Relaxed point defects in AgNb3O8 (C2/c)

Each is one defect in a periodic cell, named by the atoms that it adds and removes. Nearby atoms may have rearranged, and its site needn't be the most stable one. Unless it was free, the lattice is the bulk crystal's, which may come from another functional.

O in place of one Nb atom (Ag8Nb23O65, charge -3), loosely relaxed in r2SCAN:
96
Lattice="-0.1716 0 10.3552 9.6396 0 5.1827 0 11.9649 0" pbc="T T T"
Nb 0.101 3.878 1.194
Nb 2.412 7.036 1.301
O 2.436 1.307 1.879
O 3.65 1.967 2.3
O 3.677 11.038 2.267
O 3.311 5.476 2.379
O 1.754 0.702 2.986
O 1.047 3.904 2.964
O 1.207 6.765 3.031
O 5.963 3.584 3.264
O 1.198 9.554 3.267
Nb 7.147 4.943 3.841
Nb 2.423 10.847 3.815
Ag -0.055 1.764 3.86
Nb 4.787 1.974 3.898
Nb 2.376 4.895 3.925
Ag 4.794 7.791 3.927
Nb -0.043 7.951 3.888
Nb 7.217 10.87 3.934
O 3.528 3.566 4.538
O 8.394 6.813 4.739
O 3.642 0.775 4.826
O 8.448 4.018 4.793
O 3.688 9.83 4.809
O 8.093 0.458 5.004
O 3.255 6.441 4.977
O 1.43 11.549 5.303
O 6.203 5.572 5.37
O 5.888 2.113 5.582
O 1.123 5.202 5.608
O 1.028 8.059 5.575
O 6.002 11.159 5.62
O 1.108 2.418 5.894
O 6.033 8.381 5.909
Nb 2.314 1.079 6.422
Ag 4.75 4.195 6.497
Nb 2.349 7.034 6.547
Nb 7.207 7.03 6.452
Nb 4.748 10.005 6.527
Ag 9.535 10.15 6.514
Ag -0.03 10.223 6.48
Nb 7.195 1.111 6.552
O 8.356 2.444 7.117
O 3.532 8.371 7.079
O 3.5 11.184 7.232
O 8.281 5.245 7.306
O 3.626 2.107 7.363
O 8.526 8.097 7.403
O 3.187 5.473 7.581
O 8.095 11.513 7.595
O 1.376 0.428 7.937
O 6.213 6.496 8.013
O 0.92 3.932 8.135
O 5.984 0.794 8.21
O 1.104 6.733 8.207
O 5.832 9.895 8.199
O 5.96 3.56 8.421
O 1.076 9.517 8.435
Nb 7.15 4.883 8.895
Nb -0.135 7.992 9.001
Nb 4.635 1.897 9.114
Nb 2.246 4.853 9.147
Ag 4.679 7.763 9.064
Nb 7.174 10.902 9.142
Nb 2.176 10.965 9.18
O 3.526 0.575 9.648
O 3.461 3.529 9.677
O 8.373 9.58 9.696
O 8.363 6.774 9.917
O 8.455 3.893 9.96
O 3.585 9.835 9.985
O 3.205 6.423 10.128
O 8.029 0.512 10.152
O 6.238 5.518 10.533
O 1.177 11.356 10.582
O 0.838 2.632 10.691
O 0.936 8.076 10.738
O 5.726 2.06 10.791
O 1.076 5.315 10.797
O 5.935 11.193 10.814
O 5.94 8.41 11.017
Nb 9.494 4.013 11.629
Ag 4.675 4.197 11.61
Nb 7.057 7.024 11.565
Nb 4.648 9.962 11.613
Nb 7.095 1.071 11.726
O 3.475 8.32 12.242
O 8.273 2.413 12.277
O 8.229 5.187 12.496
O 8.446 8.004 12.526
O 7.997 11.487 12.727
O 6.133 6.51 13.144
O 5.788 9.828 13.328
O 5.908 0.774 13.414
Ag 9.45 1.644 14.205
O 8.25 9.559 14.825

O in place of one Nb atom (Ag8Nb23O65, charge -5), loosely relaxed in r2SCAN:
96
Lattice="-0.1716 0 10.3552 9.6396 0 5.1827 0 11.9649 0" pbc="T T T"
Nb 0.133 3.813 1.219
Nb 2.426 7.03 1.32
O 3.901 2.353 2.186
O 3.663 11.098 2.235
O 3.357 5.49 2.401
O 0.738 11.873 2.701
O 1.743 0.96 2.937
O 1.044 3.947 3.001
O 1.229 6.748 3.02
O 6.103 3.598 3.32
O 1.246 9.481 3.364
Nb 4.761 2 3.693
Nb 2.285 11.172 3.726
Nb 2.418 4.89 3.934
Ag 4.809 7.798 3.893
Nb 0.048 8.048 3.858
Nb 7.237 10.898 3.917
O 3.56 3.57 4.575
O 3.584 0.761 4.707
O 8.424 6.841 4.746
O 8.573 4.038 4.787
O 3.629 9.896 4.755
O 8.101 0.487 4.934
O 3.285 6.447 4.978
O 6.25 5.581 5.383
O 1.464 11.521 5.424
O 5.882 2.128 5.575
O 1.177 5.177 5.632
O 1.002 7.986 5.624
O 5.994 11.195 5.559
O 1.158 2.419 5.865
O 6.038 8.409 5.885
Nb 4.651 9.999 6.326
Nb 2.391 1.104 6.392
Ag -0.05 10.178 6.417
Nb 7.136 1.109 6.483
Nb -0.108 3.997 6.467
Ag 4.811 4.174 6.497
Nb 7.21 7.06 6.459
Ag 9.574 10.137 6.459
Nb 2.359 7.007 6.551
O 8.369 2.422 7.048
O 3.522 8.366 7.061
O 3.533 11.206 7.224
O 8.294 5.264 7.321
O 3.689 2.113 7.361
O 8.56 8.072 7.376
O 7.933 11.396 7.456
O 3.22 5.469 7.586
O 1.439 0.49 7.932
O 6.209 6.534 8.011
O 6.005 0.819 8.2
O 0.96 3.893 8.163
O 1.124 6.716 8.236
O 5.75 9.864 8.164
O 6.01 3.616 8.449
O 1.112 9.514 8.413
Nb 7.189 4.954 8.912
Nb -0.109 8.011 9.002
Nb 7.087 10.842 9.039
Ag -0.087 1.673 9.1
Nb 4.675 1.919 9.137
Ag 9.419 1.917 9.091
Ag 4.669 7.815 9.067
Nb 2.223 10.978 9.112
Nb 2.272 4.866 9.161
O 3.492 3.538 9.646
O 8.339 9.563 9.633
O 3.574 0.596 9.675
O 8.362 6.81 9.915
O 8.469 3.942 9.994
O 3.578 9.842 10.001
O 8.052 0.434 10.11
O 3.237 6.422 10.14
O 1.18 11.421 10.46
O 6.24 5.56 10.555
O 5.834 2.062 10.744
O 0.972 8.08 10.738
O 1.007 2.57 10.848
O 1.12 5.29 10.813
O 5.925 11.19 10.793
O 5.963 8.433 11.019
Nb 7.111 7.069 11.523
Ag 4.743 4.255 11.574
Nb 4.637 10.001 11.627
Nb 7.168 1.028 11.677
O 3.494 8.323 12.233
O 8.348 2.373 12.258
O 8.303 5.196 12.503
O 8.48 8.044 12.536
O 8.041 11.457 12.699
O 6.21 6.509 13.137
O 5.934 0.748 13.338
O 5.788 9.848 13.326
Nb 7.054 4.975 14.212
O 8.269 9.576 14.814

O in place of one Nb atom (Ag8Nb23O65, charge -2, atomic moments summing to 0.9 μB), loosely relaxed in r2SCAN:
96
Lattice="-0.1716 0 10.3552 9.6396 0 5.1827 0 11.9649 0" pbc="T T T"
O 1.075 2.134 0.874
Nb 2.449 7.023 1.367
O 1.852 1.333 1.688
O 3.962 2.441 2.204
O 3.578 11.157 2.203
O 3.321 5.491 2.424
O 1.113 0.539 2.532
O 1.077 3.863 3.035
O 1.194 6.768 3.044
O 1.161 9.575 3.285
O 6.155 3.573 3.36
Nb 4.749 1.991 3.725
Nb 2.414 10.88 3.814
Ag 4.822 7.777 3.891
Nb -0.05 7.97 3.897
Nb 7.251 10.886 3.919
Nb 2.426 4.884 3.987
O 3.451 0.78 4.597
O 3.577 3.584 4.613
O 8.639 3.872 4.834
O 8.437 6.783 4.765
O 3.621 9.836 4.777
O 8.08 0.483 4.959
O 3.269 6.465 4.987
O 1.353 11.588 5.24
O 6.346 5.494 5.451
O 5.851 2.107 5.593
O 1.153 5.213 5.639
O 1.025 8.065 5.585
O 5.969 11.169 5.584
O 1.136 2.451 5.845
O 6.026 8.4 5.842
Nb 2.344 1.105 6.355
Nb 7.212 7.097 6.397
Nb 7.131 1.133 6.508
Ag 4.805 4.167 6.514
Nb 4.751 10.016 6.517
Ag -0.015 10.219 6.451
Ag 9.615 10.228 6.531
Nb 9.614 3.97 6.57
Nb 2.35 7.057 6.553
O 3.557 8.375 7.077
O 8.3 2.46 7.151
O 3.472 11.212 7.157
O 3.645 2.073 7.337
O 8.421 5.211 7.375
O 8.537 8.086 7.39
O 8.021 11.453 7.536
O 3.227 5.484 7.561
O 1.37 0.456 7.871
O 6.302 6.488 7.992
O 5.972 0.795 8.189
O 0.955 3.856 8.173
O 1.116 6.709 8.222
O 5.769 9.894 8.178
O 1.123 9.469 8.396
O 5.95 3.613 8.481
Nb 7.106 4.925 9.015
Nb -0.076 8.016 9.043
Ag -0.06 1.723 9.145
Ag 9.55 1.81 9.101
Nb 4.641 1.889 9.128
Nb 2.289 4.862 9.11
Ag 4.709 7.751 9.085
Nb 7.167 10.907 9.111
Nb 2.207 10.97 9.087
O 3.445 3.498 9.637
O 3.511 0.58 9.659
O 8.33 9.562 9.679
O 8.467 3.908 9.986
O 8.333 6.804 9.955
O 3.561 9.839 10
O 8.036 0.46 10.136
O 3.188 6.403 10.16
O 1.103 11.379 10.396
O 6.221 5.53 10.596
O 5.801 2.034 10.732
O 1.112 5.082 10.839
O 0.938 8.005 10.758
O 5.904 11.191 10.799
O 5.894 8.403 11.079
Nb 9.528 4.005 11.646
Ag 4.725 4.257 11.596
Nb 7.076 7.086 11.636
Nb 4.614 10.039 11.631
Nb 7.13 1.062 11.727
O 8.332 2.377 12.283
O 3.432 8.361 12.281
O 8.305 5.188 12.533
O 8.444 8.042 12.566
O 8.017 11.452 12.701
O 6.194 6.444 13.198
O 5.741 9.885 13.338
O 5.916 0.746 13.357
Nb 7.119 4.909 14.251
O 8.274 9.557 14.844

O in place of one Nb atom (Ag8Nb23O65, charge -4, atomic moments summing to 0.9 μB), loosely relaxed in r2SCAN:
96
Lattice="-0.1716 0 10.3552 9.6396 0 5.1827 0 11.9649 0" pbc="T T T"
Nb 0.14 3.821 1.219
Nb 2.429 7.04 1.317
O 3.852 2.297 2.194
O 3.632 11.119 2.219
O 3.344 5.49 2.394
O 0.735 11.899 2.695
O 1.721 0.853 2.796
O 1.042 3.927 3.015
O 1.211 6.734 3.017
O 6.079 3.606 3.3
O 1.277 9.45 3.321
Nb 4.749 1.999 3.689
Nb 2.355 10.999 3.777
Ag -0.064 1.869 3.924
Nb 2.417 4.892 3.935
Ag 4.812 7.801 3.903
Nb 0.013 7.997 3.852
Nb 7.248 10.911 3.912
O 3.563 3.573 4.572
O 3.571 0.772 4.708
O 8.426 6.829 4.748
O 8.547 4.004 4.798
O 3.625 9.881 4.774
O 8.093 0.486 4.946
O 3.272 6.456 4.971
O 1.425 11.568 5.334
O 6.249 5.583 5.384
O 5.894 2.137 5.577
O 1.164 5.19 5.63
O 1.008 8.02 5.608
O 5.978 11.183 5.561
O 1.164 2.437 5.857
O 6.037 8.4 5.893
Nb 2.404 1.125 6.386
Nb 4.707 10.002 6.405
Ag -0.017 10.188 6.427
Ag 9.606 10.192 6.435
Nb 7.142 1.136 6.502
Ag 4.804 4.183 6.494
Nb 2.353 7.029 6.543
Nb 7.21 7.049 6.465
O 8.385 2.414 7.104
O 3.529 8.373 7.062
O 3.516 11.206 7.209
O 8.296 5.261 7.326
O 3.678 2.124 7.364
O 8.562 8.098 7.371
O 7.935 11.387 7.453
O 3.211 5.479 7.575
O 1.423 0.472 7.894
O 6.226 6.533 8.022
O 5.999 0.827 8.199
O 0.957 3.888 8.165
O 1.118 6.725 8.227
O 5.748 9.884 8.171
O 5.997 3.613 8.444
O 1.11 9.517 8.425
Nb 7.193 4.927 8.917
Nb -0.122 8.004 9.004
Ag -0.067 1.67 9.11
Nb 2.274 4.873 9.148
Ag 4.675 7.805 9.07
Nb 7.117 10.866 9.059
Nb 2.218 10.982 9.101
Nb 4.673 1.925 9.151
O 3.493 3.548 9.649
O 8.366 9.588 9.631
O 3.56 0.605 9.665
O 8.37 6.813 9.922
O 8.469 3.912 9.994
O 3.579 9.86 9.998
O 8.046 0.473 10.085
O 3.228 6.431 10.137
O 1.191 11.447 10.466
O 6.252 5.559 10.554
O 0.964 8.081 10.742
O 5.824 2.068 10.758
O 1.112 5.284 10.805
O 5.93 11.196 10.793
O 0.999 2.549 10.887
O 5.953 8.441 11.02
Nb 7.083 7.07 11.546
Ag 4.726 4.242 11.58
Nb 4.639 10.014 11.627
Nb 7.17 1.039 11.685
Nb 9.528 4.013 11.656
O 3.495 8.334 12.234
O 8.354 2.37 12.265
O 8.292 5.198 12.509
O 8.467 8.051 12.54
O 8.041 11.453 12.686
O 6.196 6.513 13.147
O 5.941 0.758 13.34
O 5.771 9.874 13.331
Nb 7.048 4.96 14.218
O 8.271 9.584 14.835

Ag in place of one O atom (Ag9Nb24O63, charge +1), loosely relaxed in r2SCAN:
96
Lattice="-0.1716 0 10.3552 9.6396 0 5.1827 0 11.9649 0" pbc="T T T"
O 1.178 2.417 0.695
Nb 2.431 7.046 1.363
O 3.564 11.174 2.138
O 3.714 2.051 2.171
O 3.276 5.507 2.427
O 1.456 0.468 2.805
O 0.94 3.846 2.99
O 1.164 6.723 3.034
O 5.99 3.587 3.293
O 1.171 9.53 3.261
Ag 4.959 8.122 3.713
Nb 2.335 10.873 3.832
Nb 4.771 1.944 3.852
Nb 2.27 4.84 3.912
Nb 7.272 10.943 3.915
O 3.475 3.521 4.442
O 3.524 0.77 4.734
O 8.52 3.89 4.77
O 8.376 6.754 4.762
O 3.688 9.898 4.776
O 8.104 0.519 4.944
Ag 4.24 6.22 5.229
O 6.31 5.465 5.424
O 1.412 11.472 5.392
O 1.055 8.072 5.519
O 5.819 2.064 5.555
O 1.195 5.258 5.642
O 5.999 11.163 5.594
O 1.128 2.44 5.865
O 5.993 8.369 5.899
Nb 2.276 1.066 6.405
Nb 9.569 4.022 6.44
Nb 7.176 1.092 6.518
Nb -0.098 4.025 6.48
Nb 7.177 7.043 6.459
Nb 4.752 10.003 6.481
Ag 9.604 10.198 6.476
Ag 4.664 3.947 6.578
Nb 2.194 7.107 6.642
O 8.33 2.428 7.075
O 3.494 8.384 7.05
O 8.34 5.209 7.332
O 3.485 11.166 7.324
O 3.612 2.017 7.408
O 8.527 8.072 7.356
O 8.06 11.493 7.517
O 3.202 5.503 7.622
O 1.363 0.459 7.969
O 6.244 6.468 8.019
O 5.949 0.773 8.195
O 0.946 3.904 8.169
O 5.819 9.88 8.153
O 1.06 6.732 8.267
O 1.078 9.517 8.432
O 5.953 3.546 8.505
Ag -0.139 1.8 9.047
Nb 7.102 4.899 9.031
Nb 9.56 7.951 9.024
Nb 2.22 10.877 8.989
Ag 9.562 1.779 9.056
Nb 4.695 1.917 9.106
Nb 2.305 4.863 9.148
Ag 4.667 7.764 9.057
Nb 7.166 10.891 9.087
O 8.35 9.565 9.649
O 3.474 3.513 9.696
O 3.437 0.74 9.93
O 8.325 6.809 9.94
O 3.603 9.89 9.916
O 8.501 3.97 9.977
O 8.034 0.499 10.104
O 3.175 6.427 10.176
O 6.22 5.508 10.602
O 1.321 11.47 10.561
O 5.764 2.073 10.762
O 1.046 5.192 10.812
O 0.897 8.044 10.76
O 5.924 11.215 10.75
O 5.899 8.421 11.061
Nb 2.175 1.069 11.596
Nb 7.079 7.086 11.608
Nb 4.646 10.042 11.579
Ag 9.505 10.148 11.632
Nb 7.142 1.09 11.677
Ag 4.647 4.22 11.666
O 8.296 2.448 12.234
O 3.411 8.417 12.206
O 8.272 5.206 12.519
O 8.434 8.05 12.564
O 8.026 11.523 12.706
O 6.158 6.48 13.183
O 5.764 10.009 13.261
O 5.892 0.807 13.362
Nb 7.031 4.897 14.151
Nb 9.445 7.967 14.305
O 8.237 9.562 14.837

Ag in place of one O atom (Ag9Nb24O63, charge +3), loosely relaxed in r2SCAN:
96
Lattice="-0.1716 0 10.3552 9.6396 0 5.1827 0 11.9649 0" pbc="T T T"
Nb 2.423 7.05 1.342
O 3.54 11.199 2.115
O 3.713 2.071 2.181
O 3.375 5.674 2.653
O 1.444 0.492 2.791
O 1.05 3.738 2.93
O 1.175 6.713 3.062
O 1.145 9.553 3.283
Ag 5.846 8.079 3.848
Nb 2.303 10.935 3.826
Nb 4.762 1.966 3.864
Nb 2.224 4.76 3.888
Nb 7.212 11.036 3.888
Ag 3.23 7.679 4.193
O 3.561 3.567 4.456
O 8.34 9.602 4.518
O 3.527 0.761 4.725
O 8.587 3.893 4.727
O 3.66 9.871 4.747
O 8.356 6.753 4.769
O 8.076 0.519 4.965
O 6.272 5.43 5.397
O 1.406 11.503 5.396
O 1.076 7.969 5.514
O 5.824 2.072 5.561
O 1.436 5.314 5.636
O 5.943 11.157 5.603
O 1.186 2.472 5.814
O 5.976 8.338 6.01
Nb 2.309 1.099 6.401
Nb 9.55 3.98 6.378
Nb 7.152 1.101 6.543
Ag 4.647 4.21 6.461
Nb 7.127 6.943 6.489
Nb 4.715 9.984 6.472
Ag 9.596 10.223 6.495
Nb 2.087 6.99 6.82
O 3.47 8.257 6.912
O 8.362 2.415 7.069
O 8.364 5.159 7.32
O 3.463 11.143 7.318
O 3.653 2.083 7.374
O 8.511 7.973 7.365
O 8.021 11.465 7.521
O 3.237 5.541 7.601
O 1.391 0.499 7.959
O 1.031 3.951 8.135
O 6.224 6.39 8.059
O 5.941 0.738 8.207
O 5.769 9.856 8.17
O 1.049 6.795 8.377
O 1.031 9.54 8.422
O 5.982 3.509 8.461
Nb 7.113 4.851 9.033
Ag 4.656 7.799 9.02
Nb 9.517 7.984 9.028
Nb 2.192 10.888 8.985
Ag 9.521 1.746 9.058
Nb 4.686 1.925 9.058
Nb 7.115 10.87 9.083
Nb 2.329 4.857 9.187
O 3.507 3.536 9.715
O 8.324 9.541 9.665
O 3.442 0.76 9.917
O 8.637 4.026 9.948
O 8.309 6.788 9.938
O 3.567 9.881 9.911
O 8.012 0.476 10.102
O 3.215 6.446 10.191
O 6.245 5.426 10.609
O 1.311 11.487 10.554
O 5.771 2.095 10.747
O 0.887 8.053 10.785
O 5.903 11.222 10.766
O 1.126 5.173 10.855
O 1.014 2.407 10.987
O 5.902 8.402 11.057
Nb 7.084 7.063 11.544
Nb 2.189 1.086 11.578
Nb 7.093 1.078 11.64
Nb 4.595 10.037 11.58
Ag 9.507 10.148 11.614
Nb 9.501 3.941 11.683
Ag 4.577 4.261 11.715
O 8.338 2.435 12.205
O 3.411 8.42 12.235
O 8.324 5.179 12.527
O 8.399 8.001 12.61
O 8.016 11.514 12.697
O 6.122 6.337 13.079
O 5.697 10.052 13.269
O 5.895 0.8 13.364
O 5.879 3.524 13.599
Nb 6.999 4.878 14.147
Ag 9.472 1.75 14.204
Nb 9.332 8.086 14.382

Ag in place of one O atom (Ag9Nb24O63, charge +2, atomic moments summing to 0.8 μB), loosely relaxed in r2SCAN:
96
Lattice="-0.1716 0 10.3552 9.6396 0 5.1827 0 11.9649 0" pbc="T T T"
O 1.166 2.396 0.665
Nb 2.441 7.048 1.373
O 3.572 11.18 2.136
O 3.693 2.078 2.183
O 3.294 5.538 2.485
O 1.458 0.454 2.803
O 0.991 3.757 2.953
O 1.173 6.702 3.062
O 5.996 3.593 3.265
O 1.174 9.521 3.259
Ag 4.952 8.106 3.725
Nb 2.341 10.863 3.831
Nb 4.755 1.967 3.851
Nb 2.198 4.806 3.876
Nb 7.236 10.961 3.907
O 3.503 3.585 4.469
O 3.522 0.781 4.729
O 8.538 3.887 4.736
O 8.376 6.75 4.768
O 3.697 9.865 4.763
O 8.089 0.522 4.941
Ag 4.253 6.218 5.288
O 6.322 5.435 5.432
O 1.425 11.465 5.389
O 1.044 8.075 5.529
O 5.819 2.08 5.551
O 1.249 5.293 5.633
O 5.983 11.165 5.596
O 1.138 2.457 5.853
O 5.978 8.337 5.876
Nb 2.276 1.07 6.401
Nb 9.546 4.002 6.381
Nb 7.166 1.096 6.512
Nb -0.096 4.018 6.481
Nb 7.178 7.033 6.461
Nb 4.744 9.996 6.484
Ag 9.608 10.208 6.487
Ag 4.656 3.932 6.603
Nb 2.126 7.117 6.714
O 3.487 8.358 7.034
O 8.337 2.423 7.066
O 8.371 5.187 7.334
O 3.484 11.155 7.319
O 3.614 2.005 7.409
O 8.525 8.058 7.358
O 8.053 11.494 7.517
O 3.214 5.528 7.563
O 1.364 0.457 7.961
O 6.246 6.443 8.015
O 5.827 9.862 8.141
O 5.945 0.766 8.198
O 0.969 3.941 8.155
O 1.077 6.757 8.32
O 1.069 9.519 8.424
O 5.974 3.533 8.512
Ag -0.146 1.78 9.024
Ag 9.547 1.752 9.048
Nb 7.111 4.894 9.035
Nb 9.559 7.959 9.03
Nb 2.212 10.877 8.989
Nb 4.698 1.908 9.108
Nb 2.32 4.889 9.143
Ag 4.686 7.773 9.056
Nb 7.165 10.889 9.082
O 8.354 9.567 9.649
O 3.481 3.535 9.665
O 3.436 0.745 9.937
O 8.323 6.816 9.945
O 3.596 9.879 9.912
O 8.548 3.994 9.964
O 8.024 0.5 10.111
O 3.194 6.436 10.184
O 6.231 5.496 10.612
O 1.321 11.466 10.558
O 5.917 11.22 10.745
O 5.758 2.082 10.771
O 1.076 5.169 10.814
O 0.9 8.031 10.776
O 5.911 8.421 11.065
Nb 2.169 1.071 11.597
Nb 7.081 7.083 11.604
Nb 4.64 10.052 11.566
Ag 9.49 10.171 11.631
Nb 7.136 1.102 11.679
Ag 4.614 4.228 11.66
O 8.31 2.465 12.224
O 3.42 8.416 12.222
O 8.278 5.212 12.513
O 8.446 8.027 12.584
O 8.01 11.531 12.708
O 6.147 6.491 13.196
O 5.756 9.995 13.263
O 5.882 0.817 13.368
Nb 7.015 4.908 14.13
Nb 9.398 8.024 14.343
O 8.221 9.577 14.856

Ag in place of one Nb atom (Ag9Nb23O64, charge -4), loosely relaxed in r2SCAN:
96
Lattice="-0.1716 0 10.3552 9.6396 0 5.1827 0 11.9649 0" pbc="T T T"
Nb 0.075 3.907 1.249
Nb 2.425 7.029 1.329
Ag -0.018 10.224 1.336
O 3.906 2.437 2.275
O 3.667 11.072 2.274
O 3.338 5.505 2.419
O 1.261 0.348 2.938
O 1.06 3.927 2.994
O 1.204 6.756 3.03
O 1.177 9.494 3.323
O 6.08 3.582 3.354
Nb 4.756 1.972 3.791
Nb 2.224 11.023 3.769
Nb 7.184 4.964 3.862
Ag 4.774 7.804 3.91
Nb -0.034 7.965 3.879
Nb 7.252 10.892 3.939
Nb 2.414 4.893 3.963
O 3.537 3.582 4.626
O 3.491 0.77 4.691
O 8.529 4.063 4.808
O 8.404 6.829 4.773
O 3.697 9.849 4.792
O 8.123 0.488 4.964
O 3.256 6.454 5.003
O 6.226 5.582 5.403
O 1.478 11.412 5.511
O 5.87 2.115 5.582
O 1.134 5.173 5.628
O 0.997 8.012 5.607
O 6.023 11.205 5.597
O 1.094 2.38 5.891
O 6.029 8.403 5.909
Nb 2.322 1.053 6.408
Nb 4.693 10.006 6.366
Nb 7.167 1.121 6.503
Ag 4.778 4.181 6.51
Nb 7.175 7.044 6.482
Nb 2.339 7.042 6.574
O 8.324 2.472 7.089
O 3.518 8.371 7.102
O 3.661 2.08 7.331
O 8.291 5.26 7.341
O 3.544 11.182 7.28
O 8.534 8.076 7.393
O 8.069 11.487 7.543
O 3.195 5.471 7.592
O 1.426 0.451 7.975
O 6.206 6.511 8.042
O 6.014 0.793 8.188
O 0.927 3.912 8.158
O 1.102 6.718 8.241
O 5.823 9.87 8.169
O 5.97 3.594 8.437
O 1.11 9.479 8.396
Nb 7.167 4.906 8.941
Ag 9.537 1.827 9.033
Nb 4.67 1.912 9.064
Ag 4.688 7.813 9.08
Nb -0.14 7.979 9.051
Nb 2.242 10.875 9.061
Nb 7.132 10.866 9.068
Nb 2.256 4.869 9.157
O 3.439 3.507 9.645
O 3.596 0.576 9.655
O 8.338 9.548 9.668
O 8.349 6.766 9.932
O 8.459 3.885 9.97
O 3.612 9.826 9.998
O 8.043 0.474 10.146
O 3.223 6.424 10.146
O 1.247 11.37 10.472
O 6.235 5.525 10.565
O 5.773 2.057 10.735
O 0.957 8.086 10.749
O 0.844 2.606 10.794
O 1.097 5.305 10.825
O 5.938 11.18 10.811
O 5.949 8.408 11.046
Ag 2.332 1.182 11.562
Ag 4.72 4.257 11.582
Nb 7.084 7.043 11.577
Ag 9.508 10.161 11.648
Nb 7.108 1.053 11.683
Nb 9.507 3.992 11.655
Nb 4.658 9.986 11.658
O 3.474 8.333 12.242
O 8.277 2.404 12.268
O 8.256 5.19 12.504
O 8.456 8.022 12.558
O 8.017 11.494 12.732
O 6.159 6.516 13.163
O 5.814 9.835 13.34
O 5.887 0.742 13.373
Ag 9.484 1.679 14.196
O 8.293 9.577 14.841

Ag in place of one Nb atom (Ag9Nb23O64, charge -3, atomic moments summing to 1 μB), loosely relaxed in r2SCAN:
96
Lattice="-0.1716 0 10.3552 9.6396 0 5.1827 0 11.9649 0" pbc="T T T"
Nb 0.078 3.9 1.242
Nb 2.417 7.032 1.317
Ag 0.006 10.251 1.308
O 3.808 2.296 2.241
O 3.697 11.025 2.305
O 3.318 5.495 2.397
O 1.452 0.449 2.888
O 1.035 3.936 2.995
O 1.199 6.773 3.027
O 6.031 3.575 3.327
O 1.153 9.533 3.308
Ag -0.062 1.774 3.826
Nb 4.741 1.961 3.783
Nb 2.26 10.978 3.806
Nb 7.163 4.942 3.866
Ag 4.773 7.806 3.908
Nb -0.05 7.96 3.879
Nb 7.263 10.892 3.94
Nb 2.398 4.898 3.95
O 3.531 3.577 4.58
O 3.54 0.767 4.741
O 8.508 4.037 4.806
O 8.392 6.808 4.772
O 3.685 9.88 4.801
O 8.121 0.492 4.966
O 3.247 6.462 4.984
O 6.22 5.571 5.404
O 1.447 11.45 5.471
O 5.865 2.108 5.57
O 1.126 5.187 5.626
O 0.995 8.038 5.593
O 6.025 11.191 5.603
O 1.103 2.398 5.873
O 6.002 8.394 5.92
Nb 2.326 1.088 6.412
Nb 4.719 9.998 6.391
Nb 7.168 1.126 6.501
Ag 4.763 4.182 6.495
Nb 7.165 7.033 6.499
Nb 2.333 7.047 6.557
O 8.317 2.472 7.103
O 3.505 8.381 7.095
O 3.657 2.1 7.343
O 8.281 5.261 7.342
O 3.531 11.17 7.311
O 8.517 8.081 7.392
O 3.187 5.48 7.572
O 8.079 11.5 7.553
O 1.426 0.461 7.961
O 6.199 6.507 8.052
O 5.99 0.797 8.188
O 0.929 3.91 8.156
O 1.095 6.74 8.231
O 5.82 9.888 8.167
O 5.963 3.595 8.442
O 1.103 9.511 8.435
Ag -0.137 1.686 9.032
Nb 7.176 4.899 8.952
Nb 2.266 10.873 9.026
Nb 4.7 1.951 9.065
Nb 2.261 4.88 9.147
Ag 4.685 7.819 9.079
Nb 7.144 10.875 9.079
O 3.454 3.536 9.65
O 3.556 0.658 9.713
O 8.333 9.548 9.671
O 8.351 6.756 9.932
O 8.459 3.873 9.974
O 3.616 9.863 9.996
O 8.045 0.487 10.137
O 3.208 6.439 10.127
O 1.284 11.451 10.484
O 6.235 5.513 10.574
O 5.778 2.065 10.744
O 0.861 2.587 10.834
O 1.083 5.302 10.809
O 0.942 8.092 10.753
O 5.946 11.178 10.814
O 5.948 8.392 11.043
Ag 2.374 1.003 11.522
Ag 4.695 4.217 11.608
Nb 7.081 7.025 11.589
Nb 7.12 1.056 11.689
Nb 9.508 4.002 11.66
Nb 4.685 9.964 11.664
Ag 9.52 10.151 11.657
O 3.478 8.322 12.23
O 8.287 2.4 12.276
O 8.248 5.187 12.512
O 8.448 8.03 12.565
O 8.023 11.494 12.732
O 6.154 6.505 13.172
O 5.834 9.82 13.344
O 5.886 0.748 13.374
Nb 9.475 7.958 14.247
O 8.295 9.576 14.859
